Relaxed crystal structures

Zn3NiTe5 (Cmcm), relaxed in r2SCAN+rVV10:
{"group": "Cmcm", "cell": {"a": 4.203, "b": 7.276, "c": 33.082}, "sites": [["Zn", "4c", 0, 0.2785, 0.25], ["Zn", "8f", 0, 0.3823, 0.618], ["Ni", "4a", 0, 0, 0], ["Te", "4c", 0, 0.6119, 0.25], ["Te", "8f", 0, 0.0481, 0.643], ["Te", "8f", 0, 0.3414, 0.537]]}

Zn3NiTe5 (P3m1), relaxed in r2SCAN+rVV10:
{"group": "P3m1", "cell": {"a": 4.126, "c": 16.004}, "sites": [["Ni", "1a", 0, 0, 0], ["Te", "1b", "1/3", "2/3", 0.9213], ["Te", "1c", "2/3", "1/3", 0.0737], ["Zn", "1c", "2/3", "1/3", 0.2383], ["Te", "1a", 0, 0, 0.2993], ["Zn", "1a", 0, 0, 0.4637], ["Te", "1b", "1/3", "2/3", 0.5244], ["Zn", "1b", "1/3", "2/3", 0.6888], ["Te", "1c", "2/3", "1/3", 0.7548]]}

Zn3NiTe5 (P1), relaxed in r2SCAN+rVV10:
{"group": "P1", "cell": {"a": 7.07, "b": 7.442, "c": 5.512, "alpha": 67.99, "beta": 65.6, "gamma": 86.89}, "sites": [["Ni", "1a", 0.6, 0.8, 0.8], ["Zn", "1a", 0.1967, 0.6003, 0.5599], ["Zn", "1a", 0.7867, 0.3907, 0.3843], ["Zn", "1a", 0.3568, 0.1809, 0.2201], ["Te", "1a", 0.2724, 0.9008, 0.074], ["Te", "1a", 0.8986, 0.716, 0.9274], ["Te", "1a", 0.4879, 0.5088, 0.7537], ["Te", "1a", 0.05, 0.2688, 0.6142], ["Te", "1a", 0.6839, 0.0775, 0.3331]]}

Zn3NiTe5 (Cm), relaxed in r2SCAN+rVV10:
{"group": "Cm", "cell": {"a": 7.242, "b": 4.127, "c": 125.532, "beta": 90.49}, "sites": [["Zn", "2a", 0, 0, 0], ["Zn", "2a", 0.0112, 0, 0.0857], ["Zn", "2a", 0.0306, 0, 0.1715], ["Zn", "2a", 0.05, 0, 0.2572], ["Zn", "2a", 0.0693, 0, 0.3429], ["Zn", "2a", 0.0886, 0, 0.4286], ["Zn", "2a", 0.1079, 0, 0.5143], ["Zn", "2a", 0.1273, 0, 0.6], ["Zn", "2a", 0.3382, 0, 0.0572], ["Zn", "2a", 0.3575, 0, 0.1429], ["Zn", "2a", 0.3769, 0, 0.2286], ["Zn", "2a", 0.3962, 0, 0.3143], ["Zn", "2a", 0.4155, 0, 0.4], ["Zn", "2a", 0.4348, 0, 0.4857], ["Zn", "2a", 0.4541, 0, 0.5714], ["Zn", "2a", 0.4718, 0, 0.6572], ["Zn", "2a", 0.6642, 0, 0.0286], ["Zn", "2a", 0.6844, 0, 0.1143], ["Zn", "2a", 0.7038, 0, 0.2], ["Zn", "2a", 0.7231, 0, 0.2857], ["Zn", "2a", 0.7424, 0, 0.3714], ["Zn", "2a", 0.7617, 0, 0.4572], ["Zn", "2a", 0.781, 0, 0.5429], ["Zn", "2a", 0.8006, 0, 0.6286], ["Ni", "2a", 0.7232, 0, 0.9606], ["Ni", "2a", 0.7276, 0, 0.9215], ["Ni", "2a", 0.7399, 0, 0.8826], ["Ni", "2a", 0.7584, 0, 0.8437], ["Ni", "2a", 0.7762, 0, 0.8048], ["Ni", "2a", 0.7924, 0, 0.7658], ["Ni", "2a", 0.8135, 0, 0.7269], ["Ni", "2a", 0.8281, 0, 0.6875], ["Te", "2a", 0.0147, 0, 0.1066], ["Te", "2a", 0.0341, 0, 0.1923], ["Te", "2a", 0.0534, 0, 0.278], ["Te", "2a", 0.064, 0, 0.97], ["Te", "2a", 0.0676, 0, 0.931], ["Te", "2a", 0.0727, 0, 0.3637], ["Te", "2a", 0.0829, 0, 0.8922], ["Te", "2a", 0.092, 0, 0.4494], ["Te", "2a", 0.1052, 0, 0.8534], ["Te", "2a", 0.1113, 0, 0.5351], ["Te", "2a", 0.1231, 0, 0.8144], ["Te", "2a", 0.1309, 0, 0.6209], ["Te", "2a", 0.1385, 0, 0.7754], ["Te", "2a", 0.1608, 0, 0.7364], ["Te", "2a", 0.1794, 0, 0.698], ["Te", "2a", 0.3301, 0, 0.9918], ["Te", "2a", 0.3415, 0, 0.078], ["Te", "2a", 0.3609, 0, 0.1637], ["Te", "2a", 0.3803, 0, 0.2495], ["Te", "2a", 0.3805, 0, 0.9511], ["Te", "2a", 0.3848, 0, 0.9118], ["Te", "2a", 0.3942, 0, 0.8729], ["Te", "2a", 0.3996, 0, 0.3352], ["Te", "2a", 0.4122, 0, 0.8341], ["Te", "2a", 0.4189, 0, 0.4209], ["Te", "2a", 0.4308, 0, 0.7952], ["Te", "2a", 0.4382, 0, 0.5066], ["Te", "2a", 0.4444, 0, 0.7562], ["Te", "2a", 0.4576, 0, 0.5923], ["Te", "2a", 0.4634, 0, 0.7169], ["Te", "2a", 0.489, 0, 0.678], ["Te", "2a", 0.6684, 0, 0.0495], ["Te", "2a", 0.6878, 0, 0.1352], ["Te", "2a", 0.7072, 0, 0.2209], ["Te", "2a", 0.7265, 0, 0.3066], ["Te", "2a", 0.7458, 0, 0.3923], ["Te", "2a", 0.7651, 0, 0.478], ["Te", "2a", 0.7844, 0, 0.5637], ["Te", "2a", 0.8026, 0, 0.6494], ["Te", "2a", 0.9944, 0, 0.0209]]}

Zn3NiTe5 (P3), relaxed in r2SCAN+rVV10:
{"group": "P3", "cell": {"a": 7.513, "c": 39.208}, "sites": [["Ni", "1a", 0, 0, 0], ["Ni", "3d", 0.4977, -0.0039, -0.001], ["Ni", "1a", 0, 0, 0.1405], ["Ni", "3d", 0.5033, -0.0012, 0.1385], ["Te", "1c", "2/3", "1/3", 0.9651], ["Te", "3d", 0.1642, 0.3289, 0.9649], ["Te", "1b", "1/3", "2/3", 0.0334], ["Te", "3d", 0.3342, 0.169, 0.0328], ["Te", "1c", "2/3", "1/3", 0.1042], ["Te", "3d", 0.1681, 0.3322, 0.1047], ["Te", "1b", "1/3", "2/3", 0.1724], ["Te", "3d", 0.3343, 0.145, 0.1751], ["Zn", "3d", 0.3294, 0.0067, 0.2402], ["Te", "3d", 0.6573, -0.0069, 0.2634], ["Zn", "3d", 0.6628, -0.003, 0.3308], ["Te", "1a", 0, 0, 0.3517], ["Te", "1b", "1/3", "2/3", 0.3536], ["Te", "1c", "2/3", "1/3", 0.3521], ["Zn", "1a", 0, 0, 0.4193], ["Zn", "1b", "1/3", "2/3", 0.4208], ["Zn", "1c", "2/3", "1/3", 0.4196], ["Te", "3d", 0.333, 0.001, 0.4416], ["Zn", "3d", 0.3331, 0.0006, 0.509], ["Te", "3d", 0.6661, -0.0004, 0.5306], ["Zn", "3d", 0.6665, -0.0001, 0.5981], ["Te", "1a", 0, 0, 0.6196], ["Te", "1b", "1/3", "2/3", 0.6198], ["Te", "1c", "2/3", "1/3", 0.6197], ["Zn", "1a", 0, 0, 0.6871], ["Zn", "1b", "1/3", "2/3", 0.6872], ["Zn", "1c", "2/3", "1/3", 0.6872], ["Te", "3d", 0.3332, 0.0001, 0.7088], ["Zn", "3d", 0.3327, -0.0001, 0.7763], ["Te", "3d", 0.6659, 0.0001, 0.7978], ["Zn", "3d", 0.6656, -0.0087, 0.8653], ["Te", "1a", 0, 0, 0.8877], ["Te", "1b", "1/3", "2/3", 0.8892], ["Te", "1c", "2/3", "1/3", 0.8854]]}

Zn3NiTe5 (Pm), relaxed in r2SCAN+rVV10:
{"group": "Pm", "cell": {"a": 6.35, "b": 4.127, "c": 72.93, "beta": 91.14}, "sites": [["Ni", "1a", 0, 0, 0], ["Ni", "1b", 0.4861, 0.5, 0.0014], ["Ni", "1a", 0.0629, 0, 0.0735], ["Ni", "1b", 0.5634, 0.5, 0.0733], ["Ni", "1a", 0.1345, 0, 0.1459], ["Ni", "1b", 0.6337, 0.5, 0.1458], ["Ni", "1a", 0.2023, 0, 0.2177], ["Ni", "1b", 0.7021, 0.5, 0.219], ["Te", "1a", 0.3365, 0, 0.0196], ["Te", "1b", 0.8407, 0.5, 0.0185], ["Te", "1a", 0.4119, 0, 0.0911], ["Te", "1b", 0.9112, 0.5, 0.0909], ["Te", "1a", 0.4831, 0, 0.1634], ["Te", "1b", 0.9816, 0.5, 0.1638], ["Te", "1a", 0.5443, 0, 0.237], ["Te", "1b", 1.0584, 0.5, 0.235], ["Te", "1a", 0.6413, 0, 0.9856], ["Te", "1b", 0.1484, 0.5, 0.9808], ["Te", "1a", 0.7155, 0, 0.0555], ["Te", "1b", 0.2146, 0.5, 0.0559], ["Te", "1a", 0.786, 0, 0.1284], ["Te", "1b", 0.285, 0.5, 0.1281], ["Te", "1a", 0.8556, 0, 0.2004], ["Te", "1b", 0.3561, 0.5, 0.2003], ["Zn", "1a", 0.6347, 0, 0.2735], ["Te", "1b", 0.883, 0.5, 0.2751], ["Zn", "1b", 1.1382, 0.5, 0.3036], ["Te", "1a", 0.3894, 0, 0.3021], ["Zn", "1a", 0.6421, 0, 0.3313], ["Te", "1b", 0.8969, 0.5, 0.3323], ["Zn", "1b", 1.1497, 0.5, 0.3614], ["Te", "1a", 0.4047, 0, 0.3608], ["Zn", "1a", 0.6555, 0, 0.3901], ["Te", "1b", 0.9108, 0.5, 0.3904], ["Zn", "1b", 1.1627, 0.5, 0.4196], ["Te", "1a", 0.4179, 0, 0.4194], ["Zn", "1a", 0.669, 0, 0.4486], ["Te", "1b", 0.9243, 0.5, 0.4488], ["Zn", "1b", 1.1759, 0.5, 0.478], ["Te", "1a", 0.4311, 0, 0.4779], ["Zn", "1a", 0.6824, 0, 0.5071], ["Te", "1b", 0.9377, 0.5, 0.5071], ["Zn", "1b", 1.1892, 0.5, 0.5364], ["Te", "1a", 0.4444, 0, 0.5363], ["Zn", "1a", 0.6958, 0, 0.5655], ["Te", "1b", 0.951, 0.5, 0.5656], ["Zn", "1b", 0.2025, 0.5, 0.5948], ["Te", "1a", 0.4577, 0, 0.5947], ["Zn", "1a", 0.7091, 0, 0.624], ["Te", "1b", 0.9643, 0.5, 0.624], ["Zn", "1b", 0.2158, 0.5, 0.6532], ["Te", "1a", 0.471, 0, 0.6532], ["Zn", "1a", 0.7225, 0, 0.6824], ["Te", "1b", 0.9777, 0.5, 0.6824], ["Zn", "1b", 0.2291, 0.5, 0.7116], ["Te", "1a", 0.4843, 0, 0.7116], ["Zn", "1a", 0.7359, 0, 0.7408], ["Te", "1b", 0.9911, 0.5, 0.7408], ["Zn", "1b", 0.2425, 0.5, 0.7701], ["Te", "1a", 0.4977, 0, 0.77], ["Zn", "1a", 0.7494, 0, 0.7991], ["Te", "1b", 1.0046, 0.5, 0.7993], ["Zn", "1b", 0.2557, 0.5, 0.8286], ["Te", "1a", 0.5109, 0, 0.8283], ["Zn", "1a", 0.7633, 0, 0.8573], ["Te", "1b", 1.0185, 0.5, 0.8579], ["Zn", "1b", 0.2691, 0.5, 0.8874], ["Te", "1a", 0.5236, 0, 0.8864], ["Zn", "1a", 0.7811, 0, 0.915], ["Te", "1b", 1.0321, 0.5, 0.9167], ["Zn", "1b", 0.287, 0.5, 0.9459], ["Te", "1a", 0.5382, 0, 0.9436]]}

Zn3NiTe5 (P21), relaxed in r2SCAN+rVV10:
{"group": "P2_1", "cell": {"a": 6.19, "b": 6.195, "c": 49.611, "beta": 87.96}, "sites": [["Ni", "2a", 0.4887, -0.0072, 0.0317], ["Ni", "2a", 0.9936, 0.4933, 0.0332], ["Ni", "2a", 0.9728, 0, 0.0943], ["Ni", "2a", 0.4679, 0.4704, 0.0945], ["Te", "2a", 0.3663, 0.3605, 0.0157], ["Te", "2a", 0.1276, 0.8582, 0.0145], ["Te", "2a", 0.6219, 0.6309, 0.0518], ["Te", "2a", 0.8542, 0.1244, 0.0495], ["Te", "2a", 0.1068, 0.6238, 0.0808], ["Te", "2a", 0.3634, 0.0918, 0.0819], ["Te", "2a", 0.7968, 0.8734, 0.1388], ["Te", "2a", 0.8312, 0.3498, 0.1136], ["Te", "2a", 0.319, 0.4158, 0.1423], ["Zn", "2a", 0.6015, 0.1838, 0.1693], ["Zn", "2a", 0.095, 0.7108, 0.1696], ["Te", "2a", 0.8401, 0.4379, 0.1993], ["Te", "2a", 0.3387, 0.9414, 0.2004], ["Zn", "2a", 0.0762, 0.1897, 0.2301], ["Zn", "2a", 0.577, 0.6811, 0.2296], ["Te", "2a", 0.3185, 0.4368, 0.2602], ["Te", "2a", 0.8178, 0.9354, 0.2596], ["Zn", "2a", 0.5607, 0.1852, 0.2899], ["Zn", "2a", 0.0597, 0.6882, 0.2899], ["Te", "2a", 0.8016, 0.4365, 0.3199], ["Te", "2a", 0.3015, 0.9369, 0.32], ["Zn", "2a", 0.043, 0.1872, 0.35], ["Zn", "2a", 0.543, 0.6862, 0.3499], ["Te", "2a", 0.2844, 0.4368, 0.38], ["Te", "2a", 0.7843, 0.9366, 0.3799], ["Zn", "2a", 0.5259, 0.1865, 0.41], ["Zn", "2a", 0.0257, 0.6869, 0.41], ["Te", "2a", 0.7672, 0.4367, 0.44], ["Te", "2a", 0.2672, 0.9368, 0.44], ["Zn", "2a", 0.0086, 0.1868, 0.47], ["Zn", "2a", 0.5086, 0.6866, 0.47], ["Te", "2a", 0.25, 0.4368, 0.5]]}

Zn3NiTe5 (P1), relaxed in r2SCAN+rVV10:
{"group": "P1", "cell": {"a": 7.487, "b": 7.494, "c": 39.71, "alpha": 91.01, "beta": 93.88, "gamma": 119.91}, "sites": [["Zn", "1a", 0, 0, 0], ["Zn", "1a", 0.0016, 0.8743, 0.6212], ["Zn", "1a", 0.0418, 0.3525, 0.0899], ["Zn", "1a", 0.089, 0.7186, 0.1775], ["Zn", "1a", 0.138, 0.084, 0.2661], ["Zn", "1a", 0.186, 0.4498, 0.3545], ["Zn", "1a", 0.235, 0.8181, 0.443], ["Zn", "1a", 0.2852, 0.1832, 0.5349], ["Zn", "1a", 0.3125, 0.6471, 0.0002], ["Zn", "1a", 0.3299, 0.572, 0.6216], ["Zn", "1a", 0.3745, 0.019, 0.0891], ["Zn", "1a", 0.4239, 0.3852, 0.1775], ["Zn", "1a", 0.4709, 0.7502, 0.2659], ["Zn", "1a", 0.5198, 0.1159, 0.3544], ["Zn", "1a", 0.5648, 0.4792, 0.4427], ["Zn", "1a", 0.6148, 0.846, 0.5301], ["Zn", "1a", 0.6672, 0.3141, 0.0002], ["Zn", "1a", 0.6786, 0.2153, 0.6198], ["Zn", "1a", 0.7076, 0.6855, 0.0883], ["Zn", "1a", 0.7557, 0.0502, 0.1775], ["Zn", "1a", 0.8045, 0.4168, 0.2659], ["Zn", "1a", 0.8525, 0.7822, 0.3544], ["Zn", "1a", 0.9035, 0.1476, 0.4428], ["Zn", "1a", 0.9476, 0.512, 0.5289], ["Ni", "1a", 0.0151, 0.5523, 0.7175], ["Ni", "1a", 0.0252, 0.0596, 0.7247], ["Ni", "1a", 0.0811, 0.0877, 0.86], ["Ni", "1a", 0.0844, 0.591, 0.862], ["Ni", "1a", 0.524, 0.0279, 0.7208], ["Ni", "1a", 0.5738, 0.0872, 0.8617], ["Ni", "1a", 0.5803, 0.5894, 0.8586], ["Ni", "1a", 0.6168, 0.6139, 0.9215], ["Te", "1a", 0.0309, 0.014, 0.0673], ["Te", "1a", 0.0778, 0.3768, 0.1564], ["Te", "1a", 0.1257, 0.7427, 0.2443], ["Te", "1a", 0.1641, 0.3899, 0.7615], ["Te", "1a", 0.1743, 0.1083, 0.3329], ["Te", "1a", 0.2088, 0.8859, 0.7537], ["Te", "1a", 0.222, 0.4753, 0.4212], ["Te", "1a", 0.2618, 0.9351, 0.8953], ["Te", "1a", 0.2639, 0.4311, 0.8956], ["Te", "1a", 0.2714, 0.8444, 0.5099], ["Te", "1a", 0.3156, 0.9797, 0.978], ["Te", "1a", 0.3262, 0.2159, 0.6029], ["Te", "1a", 0.349, 0.6701, 0.6877], ["Te", "1a", 0.3571, 0.2295, 0.6964], ["Te", "1a", 0.3595, 0.6763, 0.0674], ["Te", "1a", 0.3928, 0.7479, 0.8275], ["Te", "1a", 0.3953, 0.242, 0.8263], ["Te", "1a", 0.4109, 0.0434, 0.1559], ["Te", "1a", 0.4594, 0.4091, 0.2443], ["Te", "1a", 0.5074, 0.7745, 0.3327], ["Te", "1a", 0.5575, 0.1404, 0.4212], ["Te", "1a", 0.5993, 0.5019, 0.5095], ["Te", "1a", 0.6501, 0.6472, 0.983], ["Te", "1a", 0.6569, 0.8723, 0.5965], ["Te", "1a", 0.6882, 0.4014, 0.7488], ["Te", "1a", 0.6974, 0.3426, 0.0674], ["Te", "1a", 0.7104, 0.8867, 0.7588], ["Te", "1a", 0.7439, 0.7098, 0.1553], ["Te", "1a", 0.768, 0.4321, 0.8952], ["Te", "1a", 0.7682, 0.9419, 0.8951], ["Te", "1a", 0.7924, 0.0752, 0.2443], ["Te", "1a", 0.8263, 0.2053, 0.6846], ["Te", "1a", 0.8407, 0.4411, 0.3326], ["Te", "1a", 0.8779, 0.7503, 0.6816], ["Te", "1a", 0.8878, 0.8051, 0.4211], ["Te", "1a", 0.8934, 0.2428, 0.8247], ["Te", "1a", 0.9015, 0.7417, 0.8268], ["Te", "1a", 0.9411, 0.171, 0.5096], ["Te", "1a", 0.9795, 0.3109, 0.9737], ["Te", "1a", 0.984, 0.5389, 0.5951]]}

Zn3NiTe5 (P3), no spin, relaxed in r2SCAN+rVV10:
{"group": "P3", "cell": {"a": 7.498, "c": 39.342}, "sites": [["Ni", "1a", 0, 0, 0.001], ["Ni", "3d", 0.5002, 0.0036, -0.0012], ["Ni", "1a", 0, 0, 0.9383], ["Ni", "3d", 0.5087, -0.0023, 0.1354], ["Te", "1c", "2/3", "1/3", 0.9643], ["Te", "3d", 0.1711, 0.339, 0.9645], ["Te", "1b", "1/3", "2/3", 0.0361], ["Te", "3d", 0.3367, 0.1707, 0.0331], ["Te", "1c", "2/3", "1/3", 0.1032], ["Te", "3d", 0.164, 0.3363, 0.1], ["Te", "1b", "1/3", "2/3", 0.1694], ["Te", "3d", 0.3251, 0.1372, 0.1709], ["Zn", "3d", 0.3451, 0.0212, 0.2357], ["Te", "3d", 0.6577, 0.9852, 0.259], ["Zn", "3d", 0.6629, -0.0044, 0.3261], ["Te", "1a", 0, 0, 0.3474], ["Te", "1b", "1/3", "2/3", 0.3493], ["Te", "1c", "2/3", "1/3", 0.3469], ["Zn", "1a", 0, 0, 0.4145], ["Zn", "1b", "1/3", "2/3", 0.4161], ["Zn", "1c", "2/3", "1/3", 0.4142], ["Te", "3d", 0.3336, 0.0015, 0.4367], ["Zn", "3d", 0.3335, 0.001, 0.5038], ["Te", "3d", 0.6661, -0.0006, 0.5256], ["Zn", "3d", 0.6663, -0.0003, 0.5927], ["Te", "1a", 0, 0, 0.6143], ["Te", "1b", "1/3", "2/3", 0.6146], ["Te", "1c", "2/3", "1/3", 0.6145], ["Zn", "1a", 0, 0, 0.6813], ["Zn", "1b", "1/3", "2/3", 0.6818], ["Zn", "1c", "2/3", "1/3", 0.6815], ["Te", "3d", 0.3329, 0.0003, 0.7033], ["Zn", "3d", 0.3323, 0.0005, 0.7704], ["Te", "3d", 0.6641, -0.0009, 0.7921], ["Zn", "3d", 0.6535, 0.9931, 0.8594], ["Te", "1a", 0, 0, 0.8764], ["Te", "1b", "1/3", "2/3", 0.8857], ["Te", "1c", "2/3", "1/3", 0.8813]]}

Zn3NiTe5 (P3), relaxed in r2SCAN+rVV10:
{"group": "P3", "cell": {"a": 7.497, "c": 40.015}, "sites": [["Ni", "1a", 0, 0, 0], ["Ni", "3d", 0.5008, -0.0025, -0.0006], ["Ni", "1a", 0, 0, 0.1362], ["Ni", "3d", 0.4953, -0.001, 0.1374], ["Te", "1c", "2/3", "1/3", 0.9658], ["Te", "3d", 0.1624, 0.3324, 0.9654], ["Te", "1b", "1/3", "2/3", 0.0322], ["Te", "3d", 0.3331, 0.1647, 0.0334], ["Te", "1c", "2/3", "1/3", 0.1049], ["Te", "3d", 0.1714, 0.3345, 0.1036], ["Te", "1b", "1/3", "2/3", 0.1718], ["Te", "3d", 0.3315, 0.171, 0.171], ["Zn", "1b", "1/3", "2/3", 0.2467], ["Zn", "1a", 0, 0, 0.2536], ["Te", "3d", 0.3541, 0.0198, 0.2552], ["Zn", "3d", 0.3367, 0.0013, 0.321], ["Te", "3d", 0.6677, -0.001, 0.3432], ["Zn", "3d", 0.6668, -0.0003, 0.4087], ["Te", "1a", 0, 0, 0.4306], ["Te", "1b", "1/3", "2/3", 0.4305], ["Te", "1c", "2/3", "1/3", 0.4304], ["Zn", "1a", 0, 0, 0.4962], ["Zn", "1b", "1/3", "2/3", 0.4961], ["Zn", "1c", "2/3", "1/3", 0.496], ["Te", "3d", 0.3334, 0, 0.5179], ["Zn", "3d", 0.3333, -0.0001, 0.5835], ["Te", "3d", 0.6667, 0.0002, 0.6053], ["Zn", "3d", 0.6666, 0.0006, 0.6709], ["Te", "1a", 0, 0, 0.6925], ["Te", "1b", "1/3", "2/3", 0.6925], ["Te", "1c", "2/3", "1/3", 0.6931], ["Zn", "1a", 0, 0, 0.758], ["Zn", "1b", "1/3", "2/3", 0.7581], ["Zn", "1c", "2/3", "1/3", 0.7589], ["Te", "3d", 0.3308, -0.0023, 0.78], ["Zn", "3d", 0.3457, 0.013, 0.8452], ["Te", "3d", 0.6659, 0.0031, 0.8712], ["Zn", "1c", "2/3", "1/3", 0.9005]]}

Zn3NiTe5 (P3), relaxed in r2SCAN+rVV10:
{"group": "P3", "cell": {"a": 7.506, "c": 39.334}, "sites": [["Ni", "1a", 0, 0, 0], ["Ni", "3d", 0.5091, 0.0012, 0.0023], ["Ni", "1a", 0, 0, 0.1457], ["Ni", "3d", 0.5013, 0.0033, 0.1414], ["Te", "1c", "2/3", "1/3", 0.9679], ["Te", "3d", 0.1637, 0.3379, 0.9673], ["Te", "1b", "1/3", "2/3", 0.0358], ["Te", "3d", 0.3294, 0.1557, 0.0351], ["Te", "1c", "2/3", "1/3", 0.1064], ["Te", "3d", 0.1682, 0.3261, 0.1085], ["Te", "1b", "1/3", "2/3", 0.1724], ["Te", "3d", 0.3344, 0.1506, 0.1803], ["Zn", "3d", 0.3308, 0.0116, 0.2447], ["Te", "1a", 0, 0, 0.27], ["Te", "1b", "1/3", "2/3", 0.2637], ["Te", "1c", "2/3", "1/3", 0.2693], ["Zn", "1a", 0, 0, 0.3369], ["Zn", "1b", "1/3", "2/3", 0.332], ["Zn", "1c", "2/3", "1/3", 0.3362], ["Te", "3d", 0.6627, -0.0034, 0.3566], ["Zn", "3d", 0.6643, -0.002, 0.4238], ["Te", "3d", 0.3331, 0.0013, 0.4455], ["Zn", "3d", 0.3333, 0.0003, 0.5127], ["Te", "1a", 0, 0, 0.5344], ["Te", "1b", "1/3", "2/3", 0.5342], ["Te", "1c", "2/3", "1/3", 0.5344], ["Zn", "1a", 0, 0, 0.6016], ["Zn", "1b", "1/3", "2/3", 0.6014], ["Zn", "1c", "2/3", "1/3", 0.6016], ["Te", "3d", 0.6666, -0.0001, 0.6232], ["Zn", "3d", 0.6667, 0, 0.6904], ["Te", "3d", 0.3333, -0.0001, 0.712], ["Zn", "3d", 0.3328, -0.0007, 0.7793], ["Te", "1a", 0, 0, 0.8008], ["Te", "1b", "1/3", "2/3", 0.801], ["Te", "1c", "2/3", "1/3", 0.8006], ["Zn", "1a", 0, 0, 0.8681], ["Zn", "1b", "1/3", "2/3", 0.8684], ["Zn", "1c", "2/3", "1/3", 0.8678], ["Te", "3d", 0.6675, 0.0017, 0.8901]]}

Zn3NiTe5 (Cmc21), relaxed in r2SCAN+rVV10:
{"group": "Cmc2_1", "cell": {"a": 4.099, "b": 32.006, "c": 7.137}, "sites": [["Ni", "4a", 0, 0.2135, 0.1], ["Zn", "4a", 0, 0.0782, 0.0286], ["Zn", "4a", 0, 0.8371, 1.0172], ["Zn", "4a", 0, 0.4598, 0.0309], ["Te", "4a", 0, 0.0815, 0.3996], ["Te", "4a", 0, 0.2461, 0.4459], ["Te", "4a", 0, 0.4636, 0.3992], ["Te", "4a", 0, 0.6734, 0.2462], ["Te", "4a", 0, 0.8474, 0.3714]]}

Zn3NiTe5 (Pm), no spin, relaxed in r2SCAN+rVV10:
{"group": "Pm", "cell": {"a": 6.353, "b": 4.135, "c": 36.831, "beta": 93.27}, "sites": [["Ni", "1a", 0, 0, 0], ["Ni", "1b", 0.4857, 0.5, 0.0022], ["Ni", "1a", 0.085, 0, 0.1441], ["Ni", "1b", 0.5859, 0.5, 0.1462], ["Te", "1a", 0.3457, 0, 0.038], ["Te", "1b", 0.8482, 0.5, 0.0363], ["Te", "1a", 0.6364, 0, 0.971], ["Te", "1b", 0.135, 0.5, 0.9619], ["Te", "1a", 0.4363, 0, 0.1819], ["Te", "1b", 0.9479, 0.5, 0.178], ["Te", "1a", 0.7321, 0, 0.1091], ["Te", "1b", 0.2309, 0.5, 0.1097], ["Zn", "1a", 0.5375, 0, 0.2546], ["Te", "1b", 0.7849, 0.5, 0.2577], ["Zn", "1b", 0.0526, 0.5, 0.314], ["Te", "1a", 0.3026, 0, 0.311], ["Zn", "1a", 0.5684, 0, 0.369], ["Te", "1b", 0.8232, 0.5, 0.371], ["Zn", "1b", 0.0888, 0.5, 0.4286], ["Te", "1a", 0.343, 0, 0.4273], ["Zn", "1a", 0.6069, 0, 0.4853], ["Te", "1b", 0.8619, 0.5, 0.4862], ["Zn", "1b", 0.1267, 0.5, 0.5441], ["Te", "1a", 0.3812, 0, 0.5433], ["Zn", "1a", 0.6456, 0, 0.6012], ["Te", "1b", 0.9006, 0.5, 0.6019], ["Zn", "1b", 0.1648, 0.5, 0.6599], ["Te", "1a", 0.4193, 0, 0.659], ["Zn", "1a", 0.6844, 0, 0.7166], ["Te", "1b", 0.9395, 0.5, 0.7179], ["Zn", "1b", 0.2034, 0.5, 0.7763], ["Te", "1a", 0.4568, 0, 0.7742], ["Zn", "1a", 0.7264, 0, 0.8309], ["Te", "1b", 0.9781, 0.5, 0.8344], ["Zn", "1b", 0.2481, 0.5, 0.892], ["Te", "1a", 0.4966, 0, 0.8877]]}

Zn3NiTe5 (Pbam), relaxed in r2SCAN+rVV10:
{"group": "Pbam", "cell": {"a": 6.892, "b": 66.301, "c": 4.119}, "sites": [["Zn", "4g", 0.1883, 0.0967, 0], ["Zn", "4g", 0.1956, 0.3265, 0], ["Zn", "4g", 0.1962, 0.2116, 0], ["Zn", "4h", 0.196, 0.2691, 0.5], ["Zn", "4h", 0.1965, 0.1539, 0.5], ["Zn", "4h", 0.1992, 0.3837, 0.5], ["Ni", "4g", 0.0138, 0.0367, 0], ["Ni", "4h", 0.0067, 0.4605, 0.5], ["Te", "4g", 0.1703, 0.5584, 0], ["Te", "4g", 0.1795, 0.4802, 0], ["Te", "4g", 0.1804, 0.6742, 0], ["Te", "4g", 0.1801, 0.7891, 0], ["Te", "4g", 0.1888, 0.9048, 0], ["Te", "4h", 0.1486, 0.9451, 0.5], ["Te", "4h", 0.1797, 0.6165, 0.5], ["Te", "4h", 0.1797, 0.8464, 0.5], ["Te", "4h", 0.1803, 0.7317, 0.5], ["Te", "4h", 0.1845, 0.0184, 0.5]]}
